Relaxed surfaces of V4S8LiTlC42 (P3)

Miller indices refer to the conventional cell with roughly a = 6.5 Å, c = 19.3 Å. A slab's termination, or an adsorbate's site, needn't be the most stable one. Unless it was free, the lattice is the bulk crystal's, which may come from another functional.

A (0001) slab (42 C, 1 Li, 8 S, 1 Tl and 4 V atoms, net moment 2.3 μB), relaxed in PBEsol with the first 9 atoms held:
56
Lattice="6.501 0 0 -3.2505 5.6301 0 0 0 30.4257" pbc="T T F"
Tl 0 0 14.431
S 0 3.753 16.424
S 1.647 0.951 16.597
S 4.854 0.951 16.597
S 3.251 3.729 16.597
V 0 0 17.955
V -1.485 2.896 17.972
V 1.485 2.896 17.972
V 0 5.468 17.972
C 0 0 7.368
C 5.108 0.268 7.368
C 2.322 0.804 7.368
C 0.929 1.072 7.368
C 4.644 1.609 7.368
C 3.251 1.877 7.368
C 0.464 2.413 7.368
C -0.929 2.681 7.368
C 2.786 3.217 7.368
C 1.393 3.485 7.368
C -1.393 4.022 7.368
C 3.715 4.29 7.368
C 0.929 4.826 7.368
C -0.464 5.094 7.368
C 5.107 0.268 10.994
C 3.714 0.536 10.994
C 0.929 1.073 10.994
C -0.464 1.341 10.995
C 3.251 1.877 10.994
C 1.858 2.145 10.994
C -0.929 2.681 10.994
C 4.179 2.949 10.994
C 1.393 3.485 10.994
C 0 3.753 10.994
C 3.715 4.289 10.994
C 2.321 4.557 10.995
C -0.464 5.094 10.994
C -1.857 5.362 10.995
S 3.251 1.877 19.234
S 0.001 1.889 19.44
S -1.615 4.685 19.44
S 1.614 4.686 19.44
Li 0 0 20.913
C 5.106 0.269 23.146
C 3.713 0.537 23.14
C 0.931 1.074 23.146
C -0.465 1.343 23.146
C 3.251 1.877 23.14
C 1.859 2.146 23.14
C -0.93 2.683 23.14
C 4.18 2.947 23.14
C 1.392 3.483 23.14
C 0 3.753 23.139
C 3.715 4.287 23.146
C 2.32 4.556 23.146
C -0.462 5.094 23.14
C -1.855 5.361 23.146

A (0001) slab (42 C, 1 Li, 8 S, 1 Tl and 4 V atoms, net moment 2.3 μB), relaxed in PBEsol with the first 13 atoms held:
56
Lattice="6.501 0 0 -3.2505 5.6301 0 0 0 30.4081" pbc="T T F"
S 0 3.753 12.764
S 1.647 0.951 12.937
S 4.854 0.951 12.937
S 3.251 3.729 12.937
V 0 0 14.296
V -1.485 2.896 14.313
V 1.485 2.896 14.313
V 0 5.468 14.313
S 3.251 1.877 15.576
S 0.001 1.888 15.78
S -1.616 4.686 15.78
S 1.615 4.687 15.78
Li 0 0 17.267
C 5.108 0.268 7.284
C 3.714 0.536 7.283
C 0.929 1.073 7.284
C -0.464 1.341 7.284
C 3.251 1.877 7.283
C 1.858 2.145 7.283
C -0.929 2.681 7.283
C 4.179 2.949 7.283
C 1.393 3.485 7.283
C 0 3.753 7.283
C 3.715 4.289 7.284
C 2.321 4.557 7.284
C -0.464 5.094 7.283
C -1.857 5.362 7.284
Tl 0 0 10.752
C 3.712 0.537 19.447
C 3.251 1.877 19.447
C 1.859 2.147 19.447
C -0.93 2.683 19.447
C 4.18 2.947 19.447
C 1.391 3.483 19.447
C 0 3.753 19.446
C -0.462 5.093 19.447
C 5.105 0.269 19.454
C 0.931 1.074 19.454
C -0.465 1.343 19.454
C 3.715 4.287 19.454
C 2.32 4.556 19.454
C -1.855 5.361 19.454
C 0 0 23.085
C 5.108 0.268 23.085
C 2.322 0.804 23.085
C 0.929 1.072 23.085
C 4.644 1.609 23.085
C 3.251 1.877 23.085
C 0.464 2.413 23.085
C -0.929 2.681 23.085
C 2.786 3.217 23.085
C 1.393 3.485 23.085
C -1.393 4.021 23.085
C 3.715 4.29 23.085
C 0.929 4.826 23.085
C -0.464 5.094 23.085
